Relaxed structures from a DFT study of these cases:
- Mo(CO)6 adsorbed on a full inhibitor layer of pivalic acid (bound by tBuCOOH + OH* → C5H9O2* + H2O; 2.8 per nm²) on amorphous SiO2 with 4.1 OH per nm²
- the reaction [C5H9O2]* + Mo(CO)6 → [C5H9O2]Mo(CO)5* + CO at a full inhibitor layer of pivalic acid (bound by tBuCOOH + OH* → C5H9O2* + H2O; 2.8 per nm²) on amorphous SiO2 with 4.1 OH per nm²
- the reaction Mo(CO)6 → Mo(CO)5* + CO at a full inhibitor layer of pivalic acid (bound by tBuCOOH + OH* → C5H9O2* + H2O; 2.8 per nm²) on amorphous SiO2 with 4.1 OH per nm²
- Mo(CO)6 adsorbed on a full inhibitor layer of pivalic acid (bound by tBuCOOH + OH* → C5H9O2* + H2O; 2.8 per nm²), less one molecule per cell, on amorphous SiO2 with 4.1 OH per nm²
- the reaction [C5H9O2]* + Mo(CO)6 → [C5H9O2]Mo(CO)5* + CO at a full inhibitor layer of pivalic acid (bound by tBuCOOH + OH* → C5H9O2* + H2O; 2.8 per nm²), less one molecule per cell, on amorphous SiO2 with 4.1 OH per nm²
- the reaction Mo(CO)6 → Mo(CO)5* + CO at a full inhibitor layer of pivalic acid (bound by tBuCOOH + OH* → C5H9O2* + H2O; 2.8 per nm²), less one molecule per cell, on amorphous SiO2 with 4.1 OH per nm²

They can include metastable forms and reference structures, such as a clean host or a free molecule. Learned potentials proposed many of the starting structures, and made any amorphous part.

A slab (C26H44MoO70Si29), relaxed in r2SCAN+rVV10 with the first 34 atoms held:
170
Lattice="12.0481 0 0 -0.1842 12.0409 0 0 0 30" pbc="T T F"
H 6.495 8.504 6
H 1.397 2.37 6.221
H 5.891 4.253 6.189
H 11.44 11.547 6.236
O 0.269 11.591 6.618
O 0.771 2.226 6.933
O 8.161 3.645 7.092
H 10.633 4.226 7.212
Si 6.606 3.958 7.436
Si 6.571 8.685 7.449
Si 0.771 0.764 7.654
O 7.192 10.182 7.744
H 2.94 4.14 7.884
Si 9.444 3.98 8.027
O 5.941 2.668 8.148
O 7.549 7.546 8.092
O 5.076 8.57 8.086
O 2.237 0.405 8.21
O 6.488 5.182 8.481
O 9.145 0.083 8.704
O 11.695 0.874 8.784
O 9.067 5.368 8.81
O 3.884 10.753 8.875
O 9.703 2.679 8.951
Si 7.654 6.183 8.968
Si 7.948 10.878 9.001
Si 3.326 0.06 9.346
Si 10.2 1.178 9.301
Si 4.285 9.267 9.312
O 8.806 9.659 9.647
O 2.968 8.441 9.835
O 6.863 11.426 10.101
O 5.329 9.28 10.562
O 2.308 11.819 10.685
Si 3.004 4.292 9.327
O 3.009 5.888 9.459
O 4.474 1.161 9.66
Si 5.355 2.517 9.655
O 4.372 3.742 9.992
O 1.79 3.575 10.13
O 7.32 6.454 10.522
Si 2.845 7.018 10.57
O 6.555 2.64 10.748
O 10.339 1.105 10.91
Si 9.192 9.487 11.22
O 1.406 6.765 11.281
O 10.673 10.027 11.495
O 11.752 3.268 11.598
O 4.13 7.03 11.577
Si 1.326 3.305 11.664
O 9.015 7.973 11.738
Si 7.093 11.491 11.713
O 9.054 3.174 11.787
Si 10.467 2.359 11.944
Si 4.976 8.39 11.913
Si 7.599 2.469 11.966
Si 7.682 7.078 11.959
Si 2.005 0.288 12.137
O 7.905 0.885 12.089
O 8.167 10.368 12.093
O 1.985 1.918 12.21
O 0.314 11.825 12.344
O 6.408 7.933 12.514
O 1.783 4.565 12.604
O 5.846 11.291 12.724
Si 1.24 6.093 12.761
Si 11.397 10.635 12.805
O 4.011 9.246 12.883
O 8.028 5.918 13.024
O 2.769 11.611 13.235
O 10.73 1.812 13.44
O 7.019 2.895 13.427
O 11.786 6.042 13.4
O 0.202 9.384 13.375
O 1.968 7.242 13.665
Si 3.376 10.293 13.948
O 10.306 11.268 13.852
Si 1.164 8.499 14.326
Si 5.925 11.375 14.375
Si 10.177 0.705 14.468
Si 8.602 5.705 14.508
Si 7.273 1.979 14.745
O 9.189 4.219 14.693
O 6.095 0.889 14.797
O 8.675 1.181 14.832
Si 11.346 6.492 14.904
O 9.768 6.776 14.878
O 2.297 9.5 14.872
O 4.558 10.733 14.946
O 7.22 10.688 15.016
H 7.25 9.714 15.105
H 4.411 7.81 15.155
H 4.416 6.042 15.297
O 7.295 8.064 15.319
O 0.146 7.8 15.395
O 1.699 5.025 15.513
O 0.713 12.039 15.489
H 9.291 3.957 15.636
O 7.349 5.868 15.603
C 4.426 6.978 15.858
C 6.841 7.076 15.861
O 10.874 0.704 15.97
O 7.053 2.849 16.12
O 11.609 5.353 16.083
C 12.018 0.023 16.256
C 0.823 4.928 16.336
H 3.51 7.02 16.451
H 10.873 9.573 16.613
C 5.649 7.071 16.79
H 5.56 9.243 16.917
H 5.613 4.937 17.15
H 1.327 9.936 17.1
H 2.058 2.602 17.18
C 7.794 2.903 17.24
H 6.937 0.322 17.285
O 8.872 3.458 17.257
H 9.686 10.697 17.295
H 3.116 3.994 17.397
C 10.671 10.251 17.444
H 5.179 2.131 17.63
H 11.517 2.902 17.61
C 5.613 8.38 17.579
C 11.768 11.322 17.584
C 5.675 5.862 17.72
C 2.23 3.494 17.787
C 1.018 4.423 17.751
O 9.296 6.753 17.798
C 1.068 10.666 17.866
H 1.867 11.409 17.892
H 8.548 0.497 17.994
C 7.485 0.679 18.158
H 4.732 8.389 18.224
H 6.502 8.484 18.21
C 11.814 3.721 18.265
H 10.968 4.404 18.328
H 6.59 5.834 18.319
H 2.193 6.192 18.281
C 7.205 2.172 18.432
H 4.824 5.908 18.404
H 10.648 9.657 18.363
H 10.683 0.797 18.515
H 0.449 6.384 18.522
C 5.694 2.378 18.558
C 1.282 5.681 18.599
C 11.594 0.238 18.725
H 2.425 3.183 18.815
H 5.452 3.405 18.832
H 1.03 10.162 18.833
H 0.353 0.95 18.905
C 9.33 6.906 18.927
H 7.165 0.099 19.025
H 5.316 1.722 19.345
H -0.04 3.316 19.261
H 8.997 2.438 19.636
H 1.396 5.393 19.647
H 11.259 11.7 19.64
C 7.924 2.618 19.702
H 7.772 3.686 19.878
O 8.302 10.196 20.489
H 7.529 2.069 20.559
C 8.676 9.13 20.653
C 11.297 7.914 20.841
O 0.32 8.307 20.796
Mo 9.367 7.221 20.96
C 7.437 6.532 21.115
O 6.366 6.152 21.223
C 10.078 5.317 21.281
O 10.481 4.269 21.486
C 9.386 7.564 22.983
O 9.396 7.756 24.108

A slab (C26H44MoO70Si29), relaxed in r2SCAN+rVV10 with the first 34 atoms held:
170
Lattice="12.0481 0 0 -0.1842 12.0409 0 0 0 30" pbc="T T F"
H 6.495 8.504 6
H 1.397 2.37 6.221
H 5.891 4.253 6.189
H 11.44 11.547 6.236
O 0.269 11.591 6.618
O 0.771 2.226 6.933
O 8.161 3.645 7.092
H 10.633 4.226 7.212
Si 6.606 3.958 7.436
Si 6.571 8.685 7.449
Si 0.771 0.764 7.654
O 7.192 10.182 7.744
H 2.94 4.14 7.884
Si 9.444 3.98 8.027
O 5.941 2.668 8.148
O 7.549 7.546 8.092
O 5.076 8.57 8.086
O 2.237 0.405 8.21
O 6.488 5.182 8.481
O 9.145 0.083 8.704
O 11.695 0.874 8.784
O 9.067 5.368 8.81
O 3.884 10.753 8.875
O 9.703 2.679 8.951
Si 7.654 6.183 8.968
Si 7.948 10.878 9.001
Si 3.326 0.06 9.346
Si 10.2 1.178 9.301
Si 4.285 9.267 9.312
O 8.806 9.659 9.647
O 2.968 8.441 9.835
O 6.863 11.426 10.101
O 5.329 9.28 10.562
O 2.308 11.819 10.685
Si 2.998 4.304 9.334
O 2.968 5.898 9.486
O 4.47 1.169 9.657
Si 5.354 2.523 9.663
O 4.375 3.757 9.982
O 1.793 3.602 10.161
O 7.305 6.46 10.515
Si 2.832 7.031 10.599
O 6.524 2.638 10.8
O 10.339 1.105 10.904
Si 9.199 9.476 11.212
O 1.411 6.799 11.362
O 10.684 10.005 11.459
O 11.736 3.292 11.579
O 4.136 7.034 11.581
Si 1.308 3.321 11.685
O 9.018 7.961 11.729
Si 7.101 11.475 11.715
O 9.041 3.171 11.772
Si 10.461 2.368 11.924
Si 4.981 8.396 11.919
Si 7.602 2.445 11.991
Si 7.68 7.075 11.952
Si 2.01 0.303 12.132
O 7.918 0.866 12.078
O 8.187 10.362 12.092
O 1.977 1.933 12.211
O 0.323 11.814 12.263
O 6.416 7.941 12.52
O 1.73 4.572 12.666
Si 11.455 10.601 12.742
O 5.871 11.266 12.746
Si 1.207 6.108 12.83
O 4.001 9.227 12.898
O 8.016 5.905 13.003
O 0.301 9.346 13.238
O 2.801 11.616 13.198
O 10.745 1.802 13.401
O 7.108 2.807 13.506
O 11.769 6.06 13.515
O 1.959 7.202 13.788
Si 3.375 10.306 13.94
O 10.426 11.213 13.86
H 4.457 6.161 13.999
Si 1.16 8.525 14.331
Si 10.317 0.662 14.443
Si 5.962 11.281 14.402
Si 8.601 5.687 14.487
O 9.347 4.27 14.616
H 5.16 4.635 14.564
O 8.795 1.013 14.848
Si 7.413 1.85 14.789
C 4.521 5.474 14.844
O 1.092 0.627 14.931
O 6.227 0.776 14.884
O 9.662 6.874 14.856
O 2.26 9.566 14.875
O 4.55 10.726 14.948
Si 11.249 6.61 14.97
O 7.216 10.469 14.982
H 3.519 5.101 15.057
H 7.137 9.51 15.113
O 0.054 7.944 15.377
H 9.484 3.935 15.532
O 7.311 5.669 15.518
O 6.772 7.833 15.627
C 6.446 6.672 15.744
H 4.207 8.137 15.725
C 0.427 0.678 15.936
O 11.126 0.799 15.888
C 5.062 6.181 16.103
O 7.306 2.712 16.182
O 11.424 5.619 16.275
O 1.55 5.13 16.463
C 4.183 7.362 16.487
H 3.155 7.018 16.608
H 2.906 1.42 16.78
H 2.674 11.699 16.761
H 5.737 4.31 16.958
C 0.524 5.474 16.992
O 9.261 3.258 17.108
C 8.161 2.759 17.217
C 5.134 5.166 17.246
C 2.503 0.543 17.289
C 0.978 0.59 17.344
H 4.516 7.812 17.425
H 0.553 10.466 17.398
H 4.121 4.823 17.469
H 8.196 0.137 17.683
H 5.861 1.222 17.664
H 0.929 2.727 17.694
O 5.834 10.381 17.827
C 0.24 11.343 17.971
H 11.199 11.359 18.011
C 0.511 1.817 18.13
H 11.473 1.906 18.124
O 8.407 6.531 18.053
H 11.151 7.563 18.057
H 0.833 7.928 18.079
H 5.554 5.609 18.154
H 2.899 0.519 18.307
C 6.17 1.839 18.508
C 7.674 2.105 18.499
H 5.596 2.766 18.483
H 10.35 5.131 18.518
C 0.368 5.823 18.466
C 0.049 7.328 18.545
C 8.426 0.759 18.552
H 9.505 0.912 18.594
C 6.345 9.749 18.623
H 2.493 6.137 18.792
C 7.951 7.279 18.784
H 0.621 11.24 18.989
H 1.956 4.486 19.108
C 11.265 5.032 19.095
H 0.856 1.742 19.164
H 11.508 3.972 19.163
C 1.677 5.537 19.194
H 5.914 1.31 19.429
H 8.112 0.225 19.452
H -0.021 7.614 19.597
C 8.082 2.976 19.689
H 9.157 3.156 19.692
H 7.571 3.941 19.657
C 8.978 9.646 20.046
H 11.091 5.407 20.107
Mo 7.2 8.627 20.141
O 9.983 10.188 20.057
H 1.565 5.779 20.253
C 5.458 7.559 20.347
O 4.502 6.957 20.514
H 7.806 2.475 20.619
C 6.509 10.012 21.485
C 7.993 7.513 21.661
O 6.134 10.802 22.221
O 8.432 6.882 22.506

A slab (C26H44MoO70Si29), relaxed in r2SCAN+rVV10 with the first 34 atoms held:
170
Lattice="12.0481 0 0 -0.1842 12.0409 0 0 0 30" pbc="T T F"
H 6.495 8.504 6
H 1.397 2.37 6.221
H 5.891 4.253 6.189
H 11.44 11.547 6.236
O 0.269 11.591 6.618
O 0.771 2.226 6.933
O 8.161 3.645 7.092
H 10.633 4.226 7.212
Si 6.606 3.958 7.436
Si 6.571 8.685 7.449
Si 0.771 0.764 7.654
O 7.192 10.182 7.744
H 2.94 4.14 7.884
Si 9.444 3.98 8.027
O 5.941 2.668 8.148
O 7.549 7.546 8.092
O 5.076 8.57 8.086
O 2.237 0.405 8.21
O 6.488 5.182 8.481
O 9.145 0.083 8.704
O 11.695 0.874 8.784
O 9.067 5.368 8.81
O 3.884 10.753 8.875
O 9.703 2.679 8.951
Si 7.654 6.183 8.968
Si 7.948 10.878 9.001
Si 3.326 0.06 9.346
Si 10.2 1.178 9.301
Si 4.285 9.267 9.312
O 8.806 9.659 9.647
O 2.968 8.441 9.835
O 6.863 11.426 10.101
O 5.329 9.28 10.562
O 2.308 11.819 10.685
Si 3.005 4.292 9.327
O 3.01 5.888 9.458
O 4.474 1.161 9.66
Si 5.355 2.517 9.655
O 4.372 3.742 9.992
O 1.79 3.576 10.131
O 7.32 6.453 10.522
Si 2.845 7.018 10.57
O 6.556 2.639 10.747
O 10.34 1.105 10.91
Si 9.192 9.487 11.22
O 1.407 6.765 11.281
O 10.672 10.028 11.497
O 11.753 3.269 11.598
O 4.13 7.03 11.576
Si 1.326 3.306 11.665
O 9.015 7.972 11.738
Si 7.093 11.492 11.713
O 9.055 3.175 11.786
Si 10.468 2.36 11.943
Si 4.976 8.39 11.913
Si 7.6 2.468 11.965
Si 7.682 7.077 11.96
Si 2.005 0.288 12.137
O 7.906 0.885 12.089
O 8.165 10.367 12.094
O 1.985 1.918 12.21
O 0.314 11.824 12.343
O 6.408 7.933 12.514
O 1.784 4.565 12.605
O 5.846 11.293 12.724
Si 1.241 6.093 12.761
Si 11.396 10.636 12.806
O 4.011 9.245 12.884
O 8.027 5.917 13.024
O 2.77 11.611 13.234
O 10.73 1.814 13.44
O 7.019 2.895 13.425
O 11.787 6.041 13.4
O 0.201 9.384 13.377
O 1.969 7.243 13.665
Si 3.377 10.293 13.948
O 10.307 11.271 13.855
Si 1.164 8.499 14.326
Si 5.925 11.376 14.374
Si 10.178 0.709 14.469
Si 8.601 5.706 14.509
Si 7.273 1.981 14.743
O 9.187 4.22 14.699
O 6.095 0.89 14.797
O 8.675 1.183 14.834
Si 11.346 6.493 14.903
O 9.768 6.778 14.875
O 2.296 9.502 14.872
O 4.558 10.734 14.946
O 7.22 10.689 15.016
H 7.25 9.715 15.105
H 4.416 7.82 15.172
H 4.41 6.053 15.322
O 7.295 8.068 15.317
O 0.146 7.799 15.396
O 0.903 0.029 15.474
O 1.698 5.026 15.522
H 9.283 3.962 15.644
O 7.35 5.873 15.606
C 4.43 6.991 15.878
C 6.845 7.081 15.864
O 10.876 0.711 15.972
O 7.05 2.856 16.114
O 11.605 5.353 16.082
C 12.032 0.05 16.252
C 0.817 4.927 16.34
H 3.518 7.043 16.477
H 10.951 9.582 16.635
C 5.659 7.08 16.802
H 5.57 9.252 16.929
H 1.404 10.021 17.096
H 1.982 2.561 17.177
C 7.781 2.906 17.24
H 5.622 4.946 17.161
H 6.974 0.315 17.265
O 8.856 3.466 17.268
H 9.741 10.684 17.311
H 3.086 3.919 17.382
C 10.736 10.262 17.46
H 5.172 2.081 17.592
H 11.455 2.946 17.64
C 5.635 8.389 17.592
C 11.809 11.36 17.587
C 5.69 5.871 17.733
C 2.188 3.449 17.781
C 1.007 4.417 17.755
O 9.301 6.8 17.79
C 1.126 10.739 17.865
H 1.904 11.505 17.894
H 8.562 0.51 18.019
C 7.492 0.678 18.153
H 6.533 8.495 18.208
C 11.785 3.76 18.285
H 10.963 4.472 18.348
H 6.608 5.84 18.325
H 2.251 6.142 18.269
H 4.763 8.397 18.25
C 7.185 2.167 18.423
H 4.843 5.918 18.422
H 10.731 9.676 18.385
H 10.687 0.803 18.519
C 5.669 2.348 18.524
H 0.517 6.403 18.517
C 1.322 5.669 18.595
C 11.617 0.274 18.724
H 2.383 3.132 18.808
H 5.405 3.375 18.781
H 1.103 10.231 18.831
H 0.356 1.011 18.89
C 9.339 6.962 18.918
H 7.156 0.092 19.01
H 5.29 1.696 19.314
H 11.974 3.357 19.282
H 1.429 5.382 19.644
H 11.309 11.738 19.644
H 8.954 2.46 19.654
C 7.877 2.622 19.705
H 7.704 3.687 19.882
O 8.394 10.287 20.469
H 7.479 2.064 20.554
C 8.744 9.213 20.637
C 11.33 7.936 20.827
O 0.361 8.306 20.776
Mo 9.385 7.289 20.949
C 7.436 6.654 21.107
O 6.354 6.307 21.211
C 10.046 5.369 21.285
O 10.418 4.311 21.497
C 9.409 7.64 22.97
O 9.427 7.836 24.094

A slab (C20H44O64Si29), relaxed in r2SCAN+rVV10 with the first 34 atoms held:
157
Lattice="12.0481 0 0 -0.1842 12.0409 0 0 0 27.5" pbc="T T F"
H 6.495 8.504 6
H 1.397 2.37 6.221
H 5.891 4.253 6.189
H 11.44 11.547 6.235
O 0.269 11.591 6.618
O 0.771 2.226 6.933
O 8.161 3.645 7.092
H 10.633 4.226 7.212
Si 6.606 3.958 7.436
Si 6.571 8.685 7.449
Si 0.771 0.764 7.654
O 7.192 10.182 7.743
H 2.94 4.14 7.884
Si 9.444 3.98 8.027
O 5.941 2.668 8.148
O 7.549 7.546 8.092
O 5.076 8.57 8.086
O 2.237 0.405 8.21
O 6.488 5.182 8.481
O 9.145 0.083 8.704
O 11.695 0.874 8.784
O 9.067 5.368 8.81
O 3.884 10.753 8.875
O 9.703 2.679 8.951
Si 7.654 6.183 8.968
Si 7.948 10.878 9
Si 3.326 0.06 9.347
Si 10.2 1.178 9.301
Si 4.285 9.267 9.312
O 8.806 9.659 9.647
O 2.968 8.441 9.835
O 6.863 11.426 10.101
O 5.329 9.28 10.562
O 2.308 11.819 10.685
Si 3.002 4.299 9.332
O 2.988 5.894 9.475
O 4.472 1.166 9.657
Si 5.356 2.519 9.662
O 4.374 3.751 9.986
O 1.793 3.603 10.159
O 7.309 6.45 10.52
Si 2.844 7.027 10.585
O 6.527 2.637 10.795
O 10.334 1.101 10.904
Si 9.191 9.469 11.215
O 1.414 6.804 11.326
O 10.677 9.994 11.468
O 11.729 3.287 11.569
O 4.135 7.031 11.583
Si 1.3 3.317 11.679
O 9.011 7.955 11.735
Si 7.096 11.474 11.716
O 9.039 3.168 11.78
Si 10.457 2.363 11.925
Si 4.977 8.397 11.919
Si 7.597 2.444 11.992
Si 7.673 7.07 11.959
Si 2 0.296 12.131
O 7.914 0.865 12.078
O 8.178 10.357 12.094
O 1.963 1.928 12.212
O 0.316 11.802 12.264
O 6.412 7.945 12.512
O 1.712 4.575 12.656
O 5.862 11.273 12.745
Si 1.191 6.115 12.784
Si 11.446 10.593 12.752
O 3.996 9.228 12.898
O 7.988 5.908 13.029
O 2.781 11.609 13.204
O 0.284 9.338 13.26
O 10.753 1.797 13.401
O 11.729 6.111 13.404
O 7.088 2.811 13.501
O 1.944 7.179 13.776
Si 3.364 10.299 13.943
O 10.413 11.21 13.863
H 4.414 5.934 14.195
Si 1.153 8.504 14.335
Si 10.302 0.661 14.439
Si 5.944 11.294 14.401
Si 8.591 5.676 14.503
O 9.322 4.247 14.614
O 8.778 1.02 14.823
Si 7.398 1.86 14.787
O 6.208 0.789 14.887
H 5.098 4.475 14.936
Si 11.269 6.569 14.907
O 9.68 6.837 14.868
O 2.258 9.541 14.877
O 1.06 0.561 14.987
O 7.192 10.486 14.998
O 4.534 10.736 14.95
C 4.498 5.366 15.124
H 7.121 9.521 15.087
H 3.495 5.061 15.429
O 6.755 7.818 15.44
O 0.057 7.896 15.381
H 9.482 3.938 15.533
O 7.344 5.672 15.592
H 4.129 8.049 15.648
C 6.463 6.683 15.741
O 11.083 0.8 15.9
C 0.379 0.648 15.979
O 11.625 5.419 16.016
O 7.32 2.723 16.179
C 5.115 6.223 16.249
C 4.237 7.431 16.535
H 3.247 7.09 16.845
H 2.634 11.752 16.82
H 2.805 1.473 16.897
O 1.487 5.076 17.108
C 0.371 5.519 17.122
C 8.168 2.727 17.225
O 9.227 3.316 17.169
H 7.704 0.046 17.255
H 5.889 4.486 17.286
H 4.66 8.056 17.325
C 0.899 0.561 17.398
C 2.426 0.566 17.371
H 10.44 7.583 17.422
H 0.544 10.429 17.386
C 5.286 5.364 17.505
H 5.695 1.55 17.689
H 9.703 5.998 17.734
H 0.755 2.688 17.804
H 4.299 5.036 17.839
H 9.278 0.45 17.955
C 0.2 11.277 17.984
H 11.159 11.254 18.026
C 8.201 0.475 18.127
C 10.403 6.742 18.117
H 0.816 8.018 18.148
C 0.375 1.749 18.209
H 11.334 1.79 18.202
H 5.757 5.929 18.314
H 2.806 0.523 18.394
C 7.717 1.912 18.423
C 11.783 6.139 18.366
C 6.197 1.904 18.59
H 5.814 2.895 18.834
C 0.702 7.215 18.879
H 0.59 11.156 18.997
H 7.783 11.89 18.992
H 10.982 4.234 19.053
H 1.684 6.787 19.08
H 10.008 7.12 19.063
H 0.718 1.663 19.243
H 5.939 1.231 19.411
C 11.666 5.01 19.402
H 9.485 2.38 19.6
H 0.592 4.561 19.598
C 8.4 2.439 19.683
H 0.308 7.646 19.802
H 8.13 3.481 19.87
H 11.274 5.421 20.335
H 8.086 1.844 20.542

A slab (C26H44MoO70Si29), relaxed in r2SCAN+rVV10 with the first 34 atoms held:
170
Lattice="12.0481 0 0 -0.1842 12.0409 0 0 0 30" pbc="T T F"
H 6.495 8.504 6
H 1.397 2.37 6.221
H 5.891 4.253 6.189
H 11.44 11.547 6.235
O 0.269 11.591 6.618
O 0.771 2.226 6.933
O 8.161 3.645 7.092
H 10.633 4.226 7.212
Si 6.606 3.958 7.436
Si 6.571 8.685 7.449
Si 0.771 0.764 7.654
O 7.192 10.182 7.744
H 2.94 4.14 7.884
Si 9.444 3.98 8.027
O 5.941 2.668 8.148
O 7.549 7.546 8.092
O 5.076 8.57 8.086
O 2.237 0.405 8.21
O 6.488 5.182 8.481
O 9.145 0.083 8.704
O 11.695 0.874 8.784
O 9.067 5.368 8.81
O 3.884 10.753 8.875
O 9.703 2.679 8.951
Si 7.654 6.183 8.968
Si 7.948 10.878 9.001
Si 3.326 0.06 9.346
Si 10.2 1.178 9.301
Si 4.285 9.267 9.312
O 8.806 9.659 9.647
O 2.968 8.441 9.835
O 6.863 11.426 10.101
O 5.329 9.28 10.562
O 2.308 11.819 10.685
Si 3 4.304 9.331
O 3.02 5.899 9.48
O 4.478 1.159 9.663
Si 5.36 2.518 9.668
O 4.363 3.736 9.991
O 1.769 3.618 10.139
O 7.324 6.456 10.52
Si 2.842 7.028 10.592
O 6.528 2.649 10.809
O 10.354 1.104 10.908
Si 9.21 9.485 11.207
O 1.415 6.757 11.325
O 10.708 10.005 11.415
O 11.747 3.276 11.641
O 4.126 7.06 11.601
Si 1.321 3.325 11.672
O 9.04 7.971 11.728
Si 7.096 11.48 11.714
O 9.056 3.15 11.796
Si 5.002 8.402 11.92
Si 10.471 2.34 11.965
Si 7.602 2.455 12.01
Si 7.714 7.072 11.955
Si 2 0.301 12.123
O 7.905 0.871 12.08
O 8.172 10.355 12.082
O 1.983 1.926 12.173
O 0.326 11.809 12.363
O 6.433 7.927 12.508
O 1.807 4.556 12.642
Si 11.434 10.567 12.745
O 5.849 11.296 12.741
Si 1.264 6.09 12.814
O 4.078 9.297 12.902
O 8.091 5.912 13.001
O 0.265 9.305 13.247
O 2.777 11.651 13.227
O 10.751 1.734 13.439
O 7.105 2.846 13.522
O 11.854 5.975 13.532
H 4.839 5.903 13.688
O 1.995 7.232 13.718
O 10.275 11.157 13.731
Si 3.361 10.323 13.929
Si 1.169 8.514 14.331
Si 10.223 0.568 14.418
Si 8.734 5.616 14.449
Si 5.927 11.338 14.388
O 9.448 4.179 14.468
H 5.324 4.477 14.62
C 4.749 5.402 14.653
O 8.717 1.001 14.786
Si 7.388 1.899 14.821
H 3.701 5.156 14.817
O 2.311 9.521 14.841
O 6.189 0.831 14.853
O 9.8 6.756 14.902
H 4.391 8.058 14.91
O 1.647 2.001 15.036
Si 11.385 6.503 15.009
O 7.115 10.46 14.986
O 4.481 10.845 14.991
H 7.052 9.487 15.058
C 0.839 2.733 15.322
H 9.65 3.767 15.338
O 7.088 7.777 15.345
O 0.137 7.865 15.401
O 7.471 5.592 15.518
C 6.651 6.665 15.553
O 0.231 10.889 15.66
C 5.218 6.304 15.81
O 10.948 0.469 15.886
C 4.4 7.573 15.88
O 1.781 5.441 16.241
H 3.376 7.335 16.16
O 7.263 2.671 16.289
O 11.596 5.5 16.305
H 10.074 9.073 16.298
C 11.383 11.368 16.305
O 4.242 2.53 16.413
H 8.909 10.402 16.423
H 4.823 8.268 16.606
C 4.342 1.432 16.718
O 9.395 3.045 16.85
C 0.768 5.353 16.892
C 9.66 9.828 16.966
H 5.754 4.646 17.059
C 5.116 5.521 17.111
C 8.234 2.939 17.188
H 4.086 5.193 17.226
Mo 3.958 11.538 17.359
C 2.252 0.172 17.472
C 10.769 10.738 17.537
H 0.242 9.195 17.595
O 1.298 0.741 17.775
H 9.159 9.326 17.797
C 5.936 11.194 17.791
H 9.575 0.309 17.935
H 5.393 6.129 17.977
C 3.325 9.714 18.034
H 0.405 2.956 18.228
H 10.96 3.882 18.203
H 7.541 5.307 18.191
C 11.789 9.881 18.276
O 6.98 11.108 18.257
H 5.622 3.371 18.417
C 0.695 5.108 18.386
H 2.631 4.136 18.508
O 2.884 8.775 18.52
C 10.151 11.777 18.46
C 7.799 3.168 18.636
C 11.95 3.828 18.645
H 11.034 6.453 18.614
H 6.192 1.725 18.683
H 11.086 0.429 18.842
H 2.682 5.882 18.808
H 0.491 10.49 18.78
C 6.361 2.771 18.938
C 8.048 4.666 18.909
H 9.115 4.886 18.872
H 0.559 7.225 18.875
C 2.099 4.974 18.962
C -0.015 6.31 19.026
H 11.27 9.296 19.038
C 4.108 0.088 19.195
H 9.757 2.465 19.314
H 9.676 11.274 19.305
H 8.444 1.301 19.552
C 8.707 2.358 19.572
H 11.858 3.684 19.724
H 7.677 4.904 19.907
H 6.187 2.878 20.01
H 2.027 4.789 20.036
H 11.945 6.139 20.101
O 4.091 0.453 20.292
H 8.557 2.722 20.589
